Relaxed surfaces of PbSn2O6 (Pbcn)

Miller indices refer to the conventional cell with roughly a = 4.8 Å, b = 17.5 Å, c = 5.3 Å. A slab's termination, or an adsorbate's site, needn't be the most stable one. Unless it was free, the lattice is the bulk crystal's, which may come from another functional.

A (130) slab (72 O, 12 Pb and 24 Sn atoms), relaxed in r2SCAN:
108
Lattice="5.3242 0 0 0 22.6825 0 0 0 24.4321" pbc="T T F"
O 0.341 3.219 7.295
O 2.403 7.046 7.271
O 0.303 10.747 7.26
O 2.321 14.56 7.295
O 0.259 18.387 7.271
O 2.359 22.089 7.26
O 4.823 0.382 7.945
O 3.077 4.1 7.933
O 3.164 11.723 7.945
O 4.91 15.441 7.933
Pb 4.016 6.035 7.988
O 5.061 8.004 8.007
Pb 3.97 17.377 7.988
O 2.925 19.345 8.007
Sn 4.12 2.289 8.058
Sn 4.131 9.813 8.123
Sn 3.867 13.63 8.058
Sn 3.855 21.154 8.123
O 2.351 1.876 8.928
O 0.533 5.596 8.902
O 2.349 9.337 8.895
O 0.311 13.217 8.928
O 2.129 16.937 8.902
O 0.313 20.678 8.895
Sn 1.361 3.723 9.003
Pb 1.335 11.333 9.024
Sn 1.301 15.065 9.003
Pb 1.327 22.675 9.024
Sn 1.443 7.504 9.055
Sn 1.219 18.845 9.055
O 5.027 2.762 9.814
O 2.959 14.103 9.814
O 3.108 6.584 9.883
O 4.916 10.315 9.909
O 4.878 17.925 9.883
O 3.071 21.656 9.909
O 2.212 3.99 10.893
O 0.445 7.696 10.876
O 0.45 15.332 10.893
O 2.217 19.037 10.876
O 0.384 0.175 10.97
O 2.278 11.516 10.97
O 3.053 1.134 11.718
Pb 4.01 3.03 11.653
O 4.977 5.018 11.747
Sn 4.042 6.82 11.67
O 3.183 8.743 11.727
Sn 3.992 10.602 11.678
O 4.933 12.476 11.718
Pb 3.977 14.371 11.653
O 3.009 16.359 11.747
Sn 3.944 18.161 11.67
O 4.804 20.084 11.727
Sn 3.995 21.943 11.678
O 0.521 2.598 12.705
O 2.315 6.323 12.685
O 0.391 10.207 12.714
O 2.142 13.94 12.705
O 0.347 17.665 12.685
O 2.271 21.548 12.714
Sn 1.329 0.739 12.754
Sn 1.38 4.521 12.762
Pb 1.348 8.311 12.779
Sn 1.333 12.081 12.754
Sn 1.282 15.862 12.762
Pb 1.315 19.653 12.779
O 4.874 7.351 13.539
O 3.046 11.166 13.463
O 3.113 18.692 13.539
O 4.94 22.508 13.463
O 3.107 3.645 13.556
O 4.879 14.987 13.556
O 2.254 1.026 14.524
O 0.446 4.757 14.549
O 0.408 12.367 14.524
O 2.216 16.098 14.549
O 2.365 8.58 14.618
O 0.297 19.921 14.618
Pb 3.997 0.008 15.408
Sn 4.106 3.838 15.377
Sn 4.023 7.618 15.429
Pb 3.989 11.349 15.408
Sn 3.881 15.179 15.377
Sn 3.963 18.959 15.429
O 5.012 2.004 15.537
O 3.195 5.746 15.53
O 5.013 9.466 15.504
O 2.975 13.345 15.537
O 4.792 17.087 15.53
O 2.973 20.807 15.504
Sn 1.469 1.529 16.309
Sn 1.193 12.87 16.309
O 2.399 3.337 16.425
Pb 1.354 5.306 16.444
Sn 1.458 9.053 16.374
O 0.263 14.679 16.425
Pb 1.308 16.647 16.444
Sn 1.204 20.394 16.374
O 0.415 7.241 16.499
O 2.161 10.959 16.487
O 2.247 18.582 16.499
O 0.502 22.3 16.487
O 3.003 8.122 17.137
O 4.984 19.463 17.137
O 2.965 0.594 17.172
O 5.066 4.296 17.161
O 5.021 11.935 17.172
O 2.921 15.637 17.161

A (131) slab (96 O, 16 Pb and 32 Sn atoms), relaxed in r2SCAN:
144
Lattice="7.1815 0 0 2.5212 20.5026 0 0 0 26.1619" pbc="T T F"
O 6.618 3.18 7.29
O 2.654 10.129 7.308
O 5.9 16.927 7.315
O 2.965 16.753 7.471
O 3.586 2.886 7.553
O 4.872 7.615 7.63
O 7 9.728 7.621
O 7.898 14.529 7.63
O 1.444 0.891 7.758
O 5.445 0.514 8.189
Pb 5.073 4.213 8.242
O 1.528 7.223 8.179
O 4.84 14.087 8.196
Pb 2.685 14.813 8.215
Sn 3.34 1.075 8.301
Sn 6.712 7.908 8.312
Sn 4.41 17.907 8.256
O 5.821 19.458 8.336
Sn 8.349 11.004 8.37
O 6.673 5.763 8.509
Pb 3.277 8.587 8.541
O 2.679 12.536 8.47
Sn 6.418 15.471 8.578
Sn 7.115 1.801 8.667
Pb 7.902 18.92 8.755
Sn 1.424 5.277 8.901
Sn 4.655 12.13 8.897
O 6.762 12.16 9.08
O 3.479 5.385 9.155
O 2.893 19.015 9.151
O 1.304 3.339 9.399
O 7.833 16.917 9.4
O 4.627 10.205 9.468
O 4.966 16.634 9.735
O 5.707 2.935 9.863
O 1.737 9.834 9.901
O 3.326 1.241 10.317
O 6.529 8.176 10.317
O 2.598 14.987 10.364
O 6.926 14.818 10.535
O 0.426 1.03 10.579
O 3.767 7.893 10.615
O 1.516 5.877 10.835
O 4.637 12.753 10.818
O 7.919 19.562 10.829
Sn 2.794 19.615 11.229
Pb 1.869 2.55 11.338
O 5.516 5.438 11.34
Sn 3.536 5.987 11.257
Sn 5.103 9.382 11.303
Pb 6.783 12.838 11.271
Sn 8.341 16.214 11.275
O 4.832 19.189 11.315
O 1.688 12.286 11.387
O 2.651 17.563 11.623
O 3.484 3.917 11.692
O 6.672 10.671 11.69
Sn 5.473 3.364 11.801
Sn 1.528 10.213 11.849
Sn 3.123 13.667 11.835
Pb 4.752 17.012 11.785
Sn 6.357 20.458 11.828
Pb 7.062 6.805 11.874
O 7.465 3.53 12.336
O 3.567 10.294 12.282
O 6.864 17.134 12.315
O 5.232 1.436 12.408
O 1.369 8.305 12.535
O 4.584 15.023 12.498
O 8.867 14.871 12.767
O 2.453 1.15 12.895
O 5.616 8.113 12.888
O 3.303 6.322 13.267
O 2.66 19.861 13.274
O 6.591 13.103 13.395
O 6.908 19.669 13.627
O 3.692 12.951 13.664
O 5.472 3.942 13.826
O 7.705 6.036 13.754
O 1.413 10.841 13.847
O 4.71 17.681 13.88
Pb 5.875 0.667 14.288
Sn 1.919 7.517 14.334
Sn 5.153 14.308 14.327
Sn 6.749 17.761 14.313
Sn 7.464 4.108 14.361
Pb 3.524 10.963 14.376
O 2.271 3.555 14.47
O 5.626 10.411 14.539
O 8.786 17.304 14.472
O 7.421 2.035 14.822
Pb 3.886 4.922 14.824
O 3.445 8.786 14.847
O 6.589 15.689 14.775
Sn 2.219 1.485 14.905
Sn 5.482 8.36 14.933
Sn 7.117 11.761 14.887
Pb 8.675 15.137 14.891
Sn 3.174 18.592 14.859
O 4.239 1.595 15.327
O 7.539 8.412 15.333
O 3.639 15.221 15.344
O 4.509 20.082 15.547
O 5.329 6.442 15.583
O 8.532 13.156 15.627
O 2.43 6.231 15.844
O 5.678 12.988 15.798
O 8.929 19.798 15.845
O 7.23 4.537 16.299
O 6.539 18.14 16.261
O 3.31 11.341 16.426
O 3.65 17.769 16.694
O 4.452 4.133 16.763
O 7.625 11.057 16.762
O 2.276 2.087 17.007
O 5.384 8.96 17.011
O 8.696 15.815 17.082
Sn 4.332 2.195 17.261
Sn 3.622 15.844 17.265
Pb 7.556 9.054 17.407
Sn 5.822 5.671 17.495
Sn 1.859 12.504 17.584
Pb 4.999 19.387 17.621
O 6.264 1.709 17.653
O 5.598 15.438 17.692
O 2.456 8.517 17.826
Sn 7.109 16.971 17.792
Pb 0.683 3.259 17.919
Sn 2.416 6.397 17.861
Sn 3.866 10.067 17.906
Pb 5.592 13.162 17.947
Sn 8.746 20.066 17.85
O 4.228 0.249 17.983
O 7.492 6.958 17.973
O 3.436 13.888 17.966
O 4.311 6.581 18.404
O 7.56 13.446 18.532
O 8.458 18.246 18.54
O 3.404 20.359 18.531
O 2.17 4.586 18.609
O 5.311 11.221 18.691
O 2.376 11.048 18.847
O 6.319 4.292 18.871
O 5.623 17.846 18.854

A (010) slab (24 O, 4 Pb and 8 Sn atoms), relaxed in r2SCAN with the first 17 atoms held:
36
Lattice="4.8194 0 0 0 5.3242 0 0 0 30.6304" pbc="T T F"
Pb 0 3.993 11.44
O 3.693 0.48 11.828
O 1.127 2.182 11.828
O 3.69 3.048 13.095
O 1.129 4.938 13.095
Sn 0 1.331 13.398
Sn 2.41 3.993 14.378
O 3.539 0.386 14.682
O 1.281 2.276 14.682
O 3.536 3.142 15.949
O 1.283 4.844 15.949
Pb 2.41 1.331 16.337
Sn 0 3.993 17.28
O 3.743 0.374 17.688
O 1.077 2.288 17.688
O 3.743 3.036 18.827
O 1.077 4.95 18.827
O 3.584 2.919 7.153
O 1.236 5.067 7.153
Pb 0 1.331 7.684
Sn 2.41 3.993 8.508
O 3.509 0.32 8.98
O 1.311 2.342 8.98
O 3.491 3.026 10.085
O 1.329 4.961 10.085
Sn 2.41 1.331 10.506
Sn 0 1.331 19.255
Pb 2.41 3.993 20.153
O 3.54 0.458 20.588
O 1.28 2.204 20.588
O 3.542 2.967 21.791
O 1.277 5.02 21.791
Sn 2.41 1.331 22.248
Sn 0 3.993 22.905
O 3.633 0.16 23.468
O 1.187 2.502 23.468

A (120) slab (72 O, 12 Pb and 24 Sn atoms), relaxed in r2SCAN:
108
Lattice="5.3242 0 0 0 19.9591 0 0 0 28.9336" pbc="T T F"
O 0.407 14.914 7.287
O 2.904 15.916 7.865
O 2.238 11.019 7.958
Pb 3.994 14.12 8.018
O 4.853 12.137 8.435
O 0.312 7.346 8.644
Sn 3.832 10.345 8.855
Sn 1.357 15.434 8.998
O 3.163 8.424 9.124
O 2.233 13.617 9.232
O 2.396 3.696 9.343
Sn 1.26 11.883 9.544
Sn 4.129 6.593 9.655
O 0.246 10.085 9.84
O 5.057 4.79 9.886
O 4.925 14.88 9.879
O 0.323 19.951 10.079
Pb 4.016 2.851 10.234
Pb 1.338 8.266 10.259
O 2.351 6.262 10.515
O 2.909 11.038 10.529
O 3.061 0.943 10.561
O 2.262 16.196 10.681
Sn 1.441 4.495 11.007
Sn 4.113 19.167 11.013
O 0.522 2.596 11.229
O 4.854 17.302 11.25
O 4.918 7.408 11.32
O 0.452 12.503 11.381
Sn 3.975 15.393 11.578
Sn 1.349 0.774 11.675
O 2.319 18.865 11.892
O 3.094 3.72 11.997
O 3.02 13.664 12.064
O 2.24 8.756 12.169
Pb 3.974 11.682 12.238
Pb 1.33 17.068 12.482
O 0.378 15.102 12.686
O 5.018 19.935 12.652
O 0.429 5.003 12.765
O 4.907 9.849 12.776
Sn 3.973 7.985 12.992
Sn 1.3 13.339 13.159
O 3.149 16.243 13.29
O 3.171 6.167 13.402
O 2.157 11.444 13.41
O 2.203 1.348 13.485
Sn 4.03 4.269 13.712
Sn 1.309 9.658 13.848
O 4.908 12.576 14.024
O 4.963 2.516 14.135
O 0.35 7.805 14.143
O 0.346 17.632 14.285
Pb 3.997 0.537 14.422
Pb 1.335 5.951 14.512
O 3.008 8.816 14.649
O 2.301 3.972 14.799
O 3.012 18.642 14.791
O 2.246 13.871 14.91
Sn 3.971 16.79 15.086
Sn 1.368 2.219 15.222
O 4.866 5.14 15.448
O 0.509 0.321 15.531
O 4.819 15.004 15.524
O 0.487 10.204 15.644
Sn 3.962 13.108 15.775
Sn 1.311 18.463 15.942
O 3.092 1.485 16.168
O 3.04 11.346 16.248
O 2.245 16.599 16.157
O 2.356 6.512 16.282
Pb 3.992 9.379 16.452
Pb 1.312 14.766 16.696
O 4.902 17.692 16.765
O 0.432 2.769 16.937
O 0.358 12.783 16.87
O 4.981 7.583 17.041
Sn 4.011 5.715 17.259
Sn 1.313 11.055 17.355
O 3.114 13.944 17.552
O 2.256 19.04 17.613
O 3.184 3.892 17.704
O 2.192 9.146 17.684
Sn 4.103 1.994 17.926
Sn 1.451 7.28 17.921
O 4.924 10.251 18.252
O 5.013 0.226 18.418
O 0.399 5.545 18.373
O 0.247 15.409 18.405
Pb 1.353 3.637 18.7
Pb 4 18.182 18.674
O 2.985 6.496 18.855
O 2.395 1.698 19.047
O 2.263 11.567 19.055
O 2.909 16.363 19.093
Sn 1.467 19.854 19.279
Sn 3.922 14.565 19.389
O 5.058 2.793 19.59
O 4.895 12.83 19.702
O 0.501 18.024 19.809
Sn 4.019 11.014 19.936
Sn 1.17 16.102 20.078
O 2.974 19.101 20.29
O 2.191 14.31 20.499
Pb 1.332 12.328 20.916
O 4.9 15.428 20.976
O 0.242 10.531 21.069
O 3.069 11.534 21.647
